Relaxed structures from a DFT study of Sb on Si's site next to interstitial F in Si (Fd-3m)

They can include metastable forms and reference structures, such as a clean host or a free molecule. Learned potentials proposed many of the starting structures, and made any amorphous part.

A periodic cell (FSbSi255, charge +2), relaxed in HSE06:
257
Lattice="-10.8781 10.8781 10.8781 10.8781 -10.8781 10.8781 10.8781 10.8781 -10.8781" pbc="T T T"
Si 8.148 10.874 -8.147
Si 9.514 6.795 -6.788
Si 8.143 8.174 -5.445
Si 4.079 4.081 -4.081
Si 6.797 6.798 -4.079
Si 6.765 12.252 -4.069
Si 12.109 6.684 -3.972
Si 9.406 9.526 -3.982
Si 16.32 2.714 -2.715
Si 8.153 5.437 -2.721
Si 13.608 5.408 -2.686
Si 5.433 8.158 -2.72
Si 10.845 8.188 -2.677
Si 5.416 13.608 -2.711
Si 8.08 10.914 -2.646
Si 14.957 1.357 -1.358
Si 6.794 4.078 -1.359
Si 4.076 6.796 -1.36
Si 1.358 9.516 -1.36
Si 4.071 12.224 -1.366
Si 12.229 4.059 -1.341
Si 9.497 6.791 -1.342
Si 6.756 9.51 -1.321
Si 10.881 0.001 -0.002
Si 16.318 -0.002 0.001
Si 2.721 2.733 -0.012
Si 8.159 2.722 -0.002
Si 13.6 2.709 0.009
Si 0.001 5.438 0.001
Si 5.437 5.439 -0.001
Si 10.877 5.438 0.005
Si 2.717 8.158 -0.001
Si 8.145 8.16 0.015
Si 5.413 10.879 0.023
Si 2.711 13.575 -0.017
Si 1.343 1.373 1.33
Si 4.097 14.915 1.325
Si 1.391 17.603 1.268
Si 9.525 -1.358 1.359
Si 14.955 -1.358 1.357
Si 6.801 1.36 1.358
Si 12.236 1.355 1.364
Si 17.677 1.361 1.358
Si 4.075 4.082 1.36
Si 9.515 4.078 1.362
Si 14.954 4.079 1.359
Si 1.357 6.8 1.357
Si 6.79 6.795 1.367
Si 12.233 6.795 1.366
Si -1.356 9.519 1.364
Si 4.064 9.513 1.372
Si 9.514 9.514 1.367
Si 1.357 12.231 1.358
Si 6.798 12.227 1.365
Si 2.845 0.047 2.569
Si -0.049 18.911 2.57
Si 10.88 -2.712 2.725
Si 8.167 0.006 2.713
Si 13.596 -0.003 2.72
Si 0.004 2.729 2.732
Si 5.437 2.724 2.716
Si 10.879 2.72 2.717
Si 16.313 2.72 2.719
Si -2.72 5.442 2.718
Si 2.72 5.447 2.716
Si 8.156 5.438 2.719
Si 13.596 5.437 2.721
Si 0.002 8.159 2.719
Si 5.435 8.158 2.723
Si 10.876 8.157 2.723
Si 2.711 10.875 2.725
Si 8.159 10.873 2.725
Si -0.007 13.589 2.713
Si 5.443 13.581 2.723
Si 2.718 16.252 2.67
Si 1.592 -1.593 3.6
Si 9.528 -4.081 4.079
Si 14.956 -4.078 4.081
Si 6.823 -1.366 4.076
Si 12.24 -1.359 4.082
Si 17.656 -1.354 4.079
Si 4.082 1.363 4.09
Si 9.522 1.362 4.079
Si 14.951 1.362 4.075
Si -1.473 1.472 4.079
Si 1.354 4.099 4.079
Si 6.797 4.08 4.08
Si 12.235 4.079 4.077
Si -1.363 6.804 4.075
Si 4.078 6.8 4.081
Si 9.515 6.797 4.079
Si 1.359 9.516 4.081
Si 6.797 9.514 4.081
Si -1.362 12.233 4.079
Si 4.08 12.227 4.079
Si 1.365 14.933 4.076
Si -4.081 14.958 4.08
F 0.667 -0.662 4.724
Si 10.883 -5.44 5.44
Si 16.316 -5.437 5.437
Sb 2.83 -2.831 5.437
Si 8.175 -2.722 5.441
Si 13.596 -2.721 5.438
Si 5.488 0.032 5.422
Si 10.879 -0.002 5.435
Si 16.303 0.005 5.442
Si 2.703 2.734 5.434
Si 8.171 2.732 5.433
Si 13.593 2.718 5.434
Si 5.436 5.439 5.437
Si 10.879 5.441 5.434
Si -0.006 5.453 5.442
Si -2.719 8.163 5.434
Si 2.72 8.16 5.438
Si 8.156 8.155 5.438
Si 0.002 10.877 5.434
Si 5.44 10.873 5.44
Si -2.733 13.585 5.433
Si 2.721 13.581 5.441
Si -0.032 16.267 5.422
Si -2.8 2.799 5.47
Si -0.343 0.342 5.77
Si 6.813 -4.078 6.796
Si 12.238 -4.079 6.798
Si 9.526 -1.358 6.802
Si 14.952 -1.364 6.798
Si 6.824 1.383 6.806
Si 12.239 1.351 6.789
Si -1.375 4.112 6.809
Si 4.079 4.08 6.799
Si 9.524 4.086 6.797
Si 14.948 4.082 6.789
Si -4.082 6.808 6.79
Si 1.364 6.804 6.798
Si 6.796 6.798 6.797
Si 12.235 6.801 6.792
Si -1.352 9.517 6.788
Si 4.078 9.517 6.798
Si 9.515 9.518 6.794
Si -4.087 12.231 6.797
Si 1.357 12.23 6.802
Si 6.799 12.234 6.796
Si -1.383 14.931 6.806
Si 4.077 14.943 6.796
Si 4.192 -1.232 6.906
Si 1.351 1.472 6.897
Si 10.875 2.704 8.14
Si 13.591 5.435 8.144
Si -5.436 8.165 8.144
Si 10.873 8.156 8.149
Si -2.704 10.881 8.139
Si 8.163 -5.443 8.163
Si 13.598 -5.437 8.154
Si 5.469 -2.73 8.192
Si 10.88 -2.723 8.16
Si 2.689 0.033 8.201
Si 8.166 0 8.16
Si 13.592 -0.008 8.153
Si 5.44 2.725 8.158
Si -0.036 2.798 8.233
Si 2.719 5.444 8.158
Si 8.155 5.439 8.154
Si -2.731 5.461 8.167
Si 0.007 8.164 8.153
Si 5.436 8.157 8.154
Si 2.722 10.875 8.16
Si 8.156 10.875 8.155
Si -5.44 13.6 8.154
Si -0.001 13.589 8.16
Si 6.798 -6.799 9.518
Si 12.235 -6.793 9.51
Si 4.074 -4.075 9.531
Si 9.52 -4.08 9.52
Si 1.357 -1.357 9.549
Si 6.818 -1.352 9.537
Si -1.374 1.374 9.548
Si 4.086 1.38 9.536
Si 9.522 1.361 9.52
Si -4.079 4.078 9.514
Si 6.8 4.083 9.519
Si 12.242 4.052 9.487
Si -6.786 6.785 9.49
Si -1.347 6.806 9.512
Si 4.081 6.801 9.518
Si 9.515 6.8 9.51
Si -4.052 9.514 9.486
Si 1.362 9.519 9.518
Si 6.792 9.52 9.51
Si -6.8 12.24 9.51
Si -1.361 12.234 9.52
Si 1.367 4.122 9.558
Si 10.868 5.393 10.828
Si -8.147 8.146 10.832
Si -5.392 10.888 10.827
Si 8.16 -8.161 10.877
Si 5.441 -5.442 10.88
Si 2.72 -2.721 10.895
Si 8.169 -2.723 10.887
Si -0.009 0.008 10.895
Si 5.439 0.001 10.884
Si 10.877 -0.004 10.876
Si -2.732 2.731 10.898
Si 2.718 2.732 10.893
Si 8.155 2.718 10.876
Si -5.436 5.436 10.868
Si 5.438 5.44 10.877
Si -0.001 5.465 10.901
Si -2.698 8.167 10.861
Si 2.72 8.16 10.877
Si 8.145 8.157 10.866
Si -6.725 9.487 12.145
Si 9.516 -6.8 12.236
Si 6.798 -4.077 12.237
Si 4.082 -1.356 12.244
Si 1.364 1.363 12.245
Si 6.799 1.362 12.24
Si -1.35 4.08 12.243
Si 4.083 4.087 12.245
Si 9.517 4.077 12.236
Si -4.037 6.781 12.203
Si 6.795 6.803 12.238
Si 9.505 9.534 12.208
Si 1.364 6.814 12.251
Si -5.374 8.159 13.548
Si 5.44 -2.719 13.599
Si 2.721 0.001 13.601
Si 8.158 -0.001 13.595
Si 0.005 2.718 13.603
Si 5.439 2.722 13.597
Si -2.704 5.434 13.6
Si 2.719 5.443 13.601
Si 8.153 5.44 13.593
Si 5.431 8.157 13.594
Si -6.609 6.609 14.802
Si 6.754 -6.755 14.949
Si -4.032 4.031 14.947
Si 4.064 -4.065 14.953
Si 1.359 -1.36 14.956
Si 6.798 -1.358 14.955
Si -1.345 1.344 14.955
Si 4.08 1.363 14.957
Si 1.363 4.08 14.959
Si 5.413 -5.413 16.318
Si 2.712 -2.713 16.315
Si 0.006 -0.007 16.318
Si 5.436 -0.001 16.312
Si -2.692 2.691 16.322
Si 2.722 2.721 16.316
Si -5.364 5.363 16.332
Si 4.076 -1.357 17.67
Si 1.36 1.362 17.672
Si -1.357 4.079 17.674
Si 2.721 0.004 19.027
Si 0.002 2.721 19.033
Si 1.361 -1.361 20.376
Si -1.365 1.364 20.385
Si 0.001 -0.002 21.732

A periodic cell (FSbSi255), relaxed in HSE06:
257
Lattice="-10.8781 10.8781 10.8781 10.8781 -10.8781 10.8781 10.8781 10.8781 -10.8781" pbc="T T T"
Si 10.879 8.161 -8.16
Si 9.517 12.225 -6.798
Si 10.879 5.441 -5.441
Si 8.168 8.16 -5.449
Si 5.442 10.882 -5.443
Si 10.878 10.873 -5.433
Si 5.434 16.318 -5.433
Si 14.953 4.085 -4.077
Si 6.817 6.795 -4.097
Si 12.237 6.799 -4.08
Si 9.52 9.515 -4.077
Si 6.802 12.242 -4.083
Si 10.878 2.725 -2.713
Si 8.167 5.438 -2.724
Si 13.595 5.443 -2.718
Si 5.469 8.17 -2.75
Si 10.88 8.157 -2.718
Si 8.162 10.882 -2.723
Si 5.442 13.602 -2.723
Si 2.717 16.319 -2.718
Si 4.171 6.719 -1.451
Si 4.077 1.359 -1.358
Si 9.523 1.358 -1.356
Si 14.955 1.358 -1.36
Si 6.821 4.063 -1.369
Si 12.238 4.082 -1.357
Si 17.668 4.073 -1.364
Si 9.523 6.797 -1.361
Si 14.955 6.799 -1.36
Si 6.809 9.519 -1.36
Si 12.238 9.51 -1.351
Si 4.079 12.249 -1.36
Si 4.07 17.678 -1.351
Si 1.359 20.394 -1.36
Si 5.438 -0.001 0.001
Si 10.881 -0.001 0.003
Si 2.715 2.715 0.004
Si 8.168 2.711 0.005
Si 13.597 2.719 0
Si 19.002 2.685 -0.011
Si 5.475 5.413 -0.001
Si 10.879 5.44 0.002
Si 16.312 5.438 -0.004
Si 8.168 8.16 -0.001
Si 13.598 8.154 0.005
Si 5.469 10.909 -0.01
Si 2.72 13.608 -0.001
Si 0 16.319 0.003
Si 2.715 19.038 0.005
Sb 2.643 8.082 0.077
Si 4.079 -1.362 1.36
Si 20.394 -1.36 1.359
Si 1.356 1.346 1.363
Si 17.656 1.34 1.359
Si 6.806 1.35 1.361
Si 12.237 1.361 1.36
Si 4.107 4.06 1.352
Si 9.519 4.08 1.36
Si 14.957 4.078 1.359
Si 6.809 6.802 1.357
Si 12.239 6.797 1.362
Si 9.523 9.52 1.363
Si 4.17 9.61 1.44
Si 1.362 12.249 1.357
Si 6.817 12.256 1.364
Si -1.359 14.959 1.36
Si 4.08 14.962 1.362
Si 1.358 17.678 1.362
Si 1.075 6.515 1.644
Si 2.723 -0.004 2.721
Si 8.163 -0.006 2.719
Si 13.595 -0.001 2.718
Si 19.031 -0.005 2.719
Si -0.002 2.695 2.721
Si 5.451 2.704 2.723
Si 10.879 2.722 2.718
Si 16.312 2.714 2.719
Si 8.16 5.437 2.722
Si 13.6 5.441 2.718
F 0.066 5.506 2.654
Si 5.475 8.16 2.746
Si 10.88 8.157 2.72
Si 2.721 10.915 2.746
Si 8.167 10.883 2.721
Si -0.003 13.6 2.722
Si 5.444 13.607 2.721
Si -2.718 16.319 2.718
Si 2.717 16.319 2.72
Si 2.806 5.386 2.773
Si -0.054 8.246 2.773
Si 4.076 -4.078 4.077
Si 9.519 -4.079 4.078
Si 1.36 -1.36 4.081
Si 6.796 -1.363 4.074
Si 12.235 -1.358 4.075
Si 17.675 -1.363 4.077
Si 4.083 1.351 4.086
Si 9.517 1.363 4.074
Si 14.953 1.358 4.077
Si 1.385 4.035 4.124
Si 6.8 4.078 4.081
Si 12.237 4.085 4.074
Si 17.663 4.079 4.08
Si -1.404 6.825 4.124
Si 4.107 6.807 4.1
Si 9.519 6.799 4.079
Si 1.368 9.547 4.099
Si 6.821 9.529 4.097
Si -1.362 12.239 4.081
Si 4.089 12.261 4.096
Si -4.076 14.957 4.074
Si 1.359 14.959 4.079
Si -1.354 17.677 4.074
Si 2.719 -2.719 5.44
Si 8.149 -2.724 5.429
Si 13.598 -2.718 5.429
Si 5.443 -0.007 5.439
Si 10.876 0.005 5.43
Si -2.716 2.724 5.435
Si 8.159 2.719 5.44
Si 13.598 2.73 5.429
Si 10.879 5.441 5.437
Si 2.715 8.155 5.444
Si 8.168 8.154 5.448
Si 5.44 10.879 5.444
Si 10.878 10.872 5.435
Si -2.721 13.599 5.44
Si 2.715 13.608 5.448
Si 5.432 16.318 5.434
Si 2.731 2.685 5.474
Si -0.002 5.438 5.464
Si 5.451 5.436 5.455
Si -2.755 8.17 5.474
Si -0.004 10.891 5.455
Si 6.788 -4.08 6.792
Si 12.24 -4.076 6.788
Si 4.079 -1.361 6.801
Si 14.957 -1.359 6.788
Si 9.501 -1.349 6.776
Si 1.361 1.34 6.82
Si 6.796 1.361 6.799
Si 12.233 1.378 6.781
Si -1.361 4.079 6.812
Si 4.083 4.073 6.808
Si 9.517 4.085 6.796
Si 14.953 4.082 6.801
Si -4.1 6.8 6.819
Si 1.357 6.796 6.813
Si 6.806 6.798 6.809
Si 12.237 6.799 6.798
Si -6.801 9.519 6.801
Si -1.367 9.523 6.808
Si 4.077 9.517 6.8
Si 9.523 9.515 6.801
Si -4.079 12.236 6.798
Si 1.358 12.245 6.809
Si 6.799 12.239 6.802
Si -1.355 14.957 6.796
Si 13.599 -5.465 8.122
Si 8.143 -5.442 8.146
Si 10.851 -2.718 8.122
Si 13.608 0.031 8.128
Si 5.437 -2.72 8.159
Si 2.72 -0.013 8.172
Si 8.153 0.001 8.158
Si 0 2.714 8.164
Si 5.443 2.72 8.166
Si 10.876 2.729 8.154
Si -2.725 5.44 8.164
Si 2.724 5.438 8.163
Si 8.163 5.44 8.165
Si -5.453 8.159 8.172
Si -0.002 8.163 8.163
Si 5.438 8.158 8.16
Si 10.881 8.156 8.16
Si -8.16 10.877 8.159
Si -2.719 10.882 8.166
Si 2.718 10.878 8.16
Si 8.159 10.871 8.155
Si -5.438 13.593 8.158
Si 5.432 13.598 8.155
Si 12.157 -1.268 9.427
Si 12.246 -6.818 9.49
Si 9.498 -4.071 9.49
Si 6.798 -1.361 9.52
Si -1.358 1.358 9.523
Si 4.079 1.358 9.521
Si 9.501 1.383 9.509
Si -4.082 4.082 9.522
Si 1.36 4.078 9.519
Si 6.796 4.085 9.522
Si 12.235 4.084 9.518
Si -1.362 6.8 9.519
Si 4.079 6.799 9.521
Si 9.52 6.8 9.522
Si -4.081 9.519 9.52
Si 1.359 9.519 9.521
Si 6.797 9.517 9.518
Si 9.511 12.229 9.514
Si 10.824 -5.492 10.791
Si 8.153 -2.723 10.882
Si 0.002 -0.001 10.88
Si 5.437 0 10.879
Si 10.851 0.037 10.877
Si -2.71 2.73 10.877
Si 2.719 2.719 10.878
Si 8.149 2.73 10.883
Si -5.441 5.441 10.88
Si 0.001 5.441 10.876
Si 5.437 5.443 10.881
Si -2.72 8.159 10.878
Si 2.715 8.154 10.877
Si 8.158 8.159 10.878
Si 5.425 10.865 10.878
Si 10.876 10.874 10.874
Si 9.474 -6.843 12.212
Si 6.784 -4.082 12.241
Si 4.077 -1.359 12.239
Si 9.498 -1.331 12.23
Si 1.359 1.361 12.238
Si 6.789 1.367 12.239
Si -1.354 4.085 12.238
Si 4.076 4.082 12.237
Si -4.079 6.799 12.238
Si 1.358 6.797 12.237
Si 6.799 6.799 12.238
Si -1.358 9.516 12.237
Si 4.07 9.51 12.237
Si 8.134 -5.44 13.599
Si 5.434 -2.715 13.599
Si 2.717 -0.001 13.594
Si 8.143 0.013 13.601
Si 0.001 2.722 13.597
Si 5.432 2.725 13.597
Si -2.718 5.441 13.597
Si 2.717 5.44 13.596
Si -5.441 8.156 13.594
Si 0 8.157 13.596
Si 5.437 8.157 13.596
Si 4.079 -4.078 14.959
Si 1.36 -1.362 14.955
Si 6.79 -1.355 14.964
Si -1.355 1.363 14.959
Si 4.075 1.358 14.952
Si -4.076 4.085 14.959
Si 1.359 4.08 14.956
Si 4.08 6.797 14.953
Si 2.719 -2.719 16.318
Si 5.432 0.005 16.317
Si -2.721 2.719 16.316
Si 2.715 2.711 16.307
Si -0.003 5.437 16.315
Si 5.444 5.438 16.309
Si 1.358 1.35 17.67
Si -1.362 4.078 17.676
Si 4.089 4.063 17.654
Si -0.004 2.704 19.024

A periodic cell (FSbSi255, charge +2), relaxed in DD-r2SCAN (8.5% exact exchange):
257
Lattice="-10.8755 10.8755 10.8755 10.8755 -10.8755 10.8755 10.8755 10.8755 -10.8755" pbc="T T T"
Si 8.148 10.872 -8.141
Si 9.514 6.794 -6.786
Si 5.438 5.44 -5.439
Si 8.143 8.172 -5.442
Si 4.079 4.081 -4.079
Si 6.797 6.797 -4.077
Si 6.764 12.249 -4.067
Si 12.106 6.682 -3.968
Si 9.409 9.523 -3.983
Si 5.438 2.721 -2.722
Si 16.317 2.713 -2.713
Si 2.72 5.44 -2.721
Si 8.151 5.436 -2.718
Si 13.605 5.407 -2.684
Si 5.433 8.156 -2.718
Si 10.843 8.185 -2.674
Si 5.415 13.605 -2.709
Si 8.082 10.91 -2.646
Si 9.515 1.355 -1.357
Si 14.955 1.357 -1.356
Si 6.793 4.076 -1.357
Si 4.076 6.794 -1.358
Si 1.358 9.513 -1.358
Si 4.071 12.221 -1.363
Si 12.227 4.058 -1.339
Si 9.495 6.79 -1.339
Si 6.756 9.508 -1.32
Si 10.879 0 0
Si 16.315 -0.002 0.002
Si 2.72 2.731 -0.01
Si 8.158 2.721 -0.001
Si 13.597 2.708 0.011
Si 0.002 5.436 0.003
Si 5.436 5.438 0.001
Si 10.874 5.437 0.007
Si 2.718 8.155 0
Si 8.143 8.158 0.016
Si -0.001 10.871 0
Si 5.413 10.876 0.023
Si 2.711 13.572 -0.015
Si 1.344 1.371 1.332
Si 4.096 14.912 1.327
Si 1.392 17.598 1.268
Si 9.523 -1.357 1.36
Si 14.952 -1.358 1.358
Si 6.8 1.36 1.358
Si 12.234 1.355 1.365
Si 17.674 1.36 1.36
Si -1.361 4.076 1.36
Si 4.074 4.081 1.361
Si 9.513 4.077 1.363
Si 14.951 4.078 1.36
Si 1.358 6.798 1.358
Si 6.789 6.793 1.368
Si 12.231 6.793 1.367
Si -1.355 9.517 1.365
Si 4.064 9.51 1.373
Si 9.513 9.511 1.368
Si 1.357 12.228 1.36
Si 6.797 12.224 1.366
Si -1.36 14.951 1.358
Si 2.845 0.044 2.57
Si -0.046 18.906 2.57
Si 10.878 -2.712 2.725
Si 8.165 0.006 2.714
Si 13.594 -0.003 2.72
Si 0.004 2.726 2.734
Si 5.437 2.722 2.716
Si 10.877 2.719 2.718
Si 16.31 2.719 2.719
Si -2.72 5.441 2.719
Si 2.72 5.445 2.717
Si 8.154 5.437 2.72
Si 13.594 5.436 2.722
Si 0.003 8.157 2.72
Si 5.434 8.156 2.724
Si 10.874 8.155 2.724
Si -2.719 10.874 2.718
Si 2.712 10.872 2.725
Si 8.157 10.87 2.725
Si -0.006 13.585 2.714
Si 5.443 13.578 2.723
Si 2.718 16.248 2.671
Si 1.587 -1.588 3.598
Si 9.526 -4.08 4.08
Si 14.953 -4.077 4.082
Si 6.821 -1.366 4.077
Si 12.237 -1.359 4.082
Si 17.653 -1.354 4.08
Si 4.081 1.361 4.09
Si 9.52 1.361 4.08
Si 14.948 1.361 4.075
Si -1.474 1.473 4.084
Si 1.354 4.097 4.08
Si 6.796 4.078 4.08
Si 12.233 4.078 4.078
Si -1.361 6.802 4.075
Si 4.077 6.798 4.082
Si 9.513 6.795 4.08
Si -4.078 9.518 4.078
Si 1.359 9.513 4.082
Si 6.796 9.512 4.081
Si -1.361 12.23 4.08
Si 4.08 12.224 4.08
Si 1.366 14.929 4.077
Si -4.079 14.955 4.08
F 0.652 -0.648 4.697
Si 10.88 -5.439 5.441
Sb 2.821 -2.821 5.439
Si 8.173 -2.722 5.441
Si 13.593 -2.721 5.438
Si 5.487 0.031 5.423
Si 10.877 -0.003 5.434
Si 16.3 0.005 5.442
Si 2.703 2.731 5.433
Si 8.169 2.731 5.434
Si 13.59 2.717 5.434
Si 5.435 5.437 5.437
Si 10.877 5.44 5.434
Si -0.005 5.451 5.442
Si -2.717 8.16 5.434
Si 2.72 8.158 5.438
Si 8.154 8.153 5.438
Si 0.003 10.874 5.434
Si 5.439 10.87 5.441
Si -2.732 13.581 5.434
Si 2.721 13.578 5.441
Si -0.032 16.264 5.423
Si -2.801 2.801 5.471
Si -0.339 0.34 5.766
Si 9.52 -6.798 6.796
Si 6.811 -4.078 6.796
Si 12.236 -4.078 6.798
Si 9.524 -1.358 6.802
Si 14.949 -1.364 6.798
Si 6.823 1.382 6.806
Si 12.236 1.35 6.788
Si -1.374 4.112 6.809
Si 4.078 4.078 6.798
Si 9.522 4.085 6.797
Si 14.945 4.08 6.789
Si -4.081 6.806 6.789
Si 1.364 6.802 6.798
Si 6.795 6.796 6.797
Si 12.232 6.799 6.791
Si -1.351 9.514 6.788
Si 4.078 9.515 6.798
Si 9.513 9.515 6.794
Si -4.085 12.228 6.797
Si 1.358 12.227 6.802
Si 6.797 12.231 6.796
Si -1.383 14.927 6.806
Si 4.077 14.939 6.796
Si 4.193 -1.231 6.907
Si 1.352 1.467 6.894
Si 10.873 2.703 8.139
Si 13.588 5.433 8.143
Si -5.433 8.163 8.143
Si 10.871 8.154 8.149
Si -2.703 10.878 8.139
Si 10.878 -8.155 8.154
Si 8.162 -5.442 8.162
Si 5.468 -2.73 8.192
Si 10.878 -2.723 8.16
Si 2.69 0.032 8.201
Si 8.165 0 8.159
Si 13.589 -0.008 8.152
Si 5.439 2.724 8.157
Si -0.035 2.794 8.23
Si 2.719 5.442 8.158
Si 8.154 5.437 8.153
Si -2.73 5.46 8.167
Si 0.008 8.161 8.152
Si 5.435 8.155 8.154
Si 2.722 10.873 8.16
Si 8.155 10.872 8.154
Si 0 13.586 8.159
Si 6.797 -6.798 9.518
Si 12.233 -6.791 9.509
Si 4.074 -4.074 9.53
Si 9.518 -4.08 9.519
Si 1.357 -1.358 9.548
Si 6.817 -1.352 9.536
Si -1.373 1.373 9.547
Si 4.086 1.38 9.536
Si 9.52 1.36 9.519
Si -4.077 4.077 9.513
Si 6.799 4.082 9.519
Si 12.239 4.05 9.486
Si -6.783 6.783 9.488
Si -1.346 6.805 9.512
Si 4.081 6.799 9.517
Si 9.514 6.798 9.509
Si -4.05 9.511 9.486
Si 1.362 9.517 9.517
Si 6.791 9.518 9.509
Si -6.798 12.237 9.509
Si 1.367 4.119 9.556
Si 10.866 5.39 10.826
Si -8.144 8.143 10.83
Si -5.391 10.885 10.826
Si 8.159 -8.159 10.876
Si 5.441 -5.441 10.879
Si 2.72 -2.72 10.894
Si 8.167 -2.722 10.886
Si -0.008 0.008 10.893
Si 5.438 0.001 10.883
Si -2.73 2.73 10.897
Si 2.718 2.732 10.892
Si 8.154 2.717 10.875
Si -5.434 5.434 10.867
Si 5.437 5.439 10.876
Si -0.001 5.462 10.899
Si -2.697 8.165 10.86
Si 2.72 8.158 10.876
Si 8.144 8.155 10.866
Si -6.722 9.483 12.143
Si 6.797 -4.076 12.235
Si 4.082 -1.356 12.243
Si 1.364 1.362 12.243
Si 6.799 1.362 12.239
Si -1.349 4.078 12.242
Si 4.082 4.087 12.244
Si -4.036 6.779 12.203
Si 1.365 6.811 12.248
Si 6.794 6.801 12.236
Si 9.504 9.532 12.208
Si -5.373 8.157 13.547
Si 5.439 -2.718 13.597
Si 2.72 0.001 13.599
Si 0.005 2.718 13.601
Si 5.438 2.721 13.596
Si -2.703 5.432 13.599
Si 2.719 5.441 13.6
Si 8.153 5.438 13.592
Si 5.43 8.155 13.593
Si -6.612 6.612 14.804
Si 6.752 -6.752 14.946
Si -4.032 4.032 14.945
Si 4.063 -4.064 14.951
Si 1.359 -1.359 14.954
Si -1.345 1.344 14.953
Si 4.08 1.362 14.955
Si 1.363 4.079 14.957
Si 5.411 -5.411 16.316
Si 2.712 -2.712 16.313
Si 0.006 -0.007 16.315
Si 5.435 -0.001 16.31
Si -2.692 2.692 16.319
Si 2.722 2.721 16.313
Si -5.365 5.364 16.329
Si 4.076 -1.357 17.667
Si 1.36 1.362 17.669
Si 2.721 0.004 19.024
Si 1.361 -1.361 20.373
Si -1.364 1.363 20.382
Si 0.001 -0.002 21.728
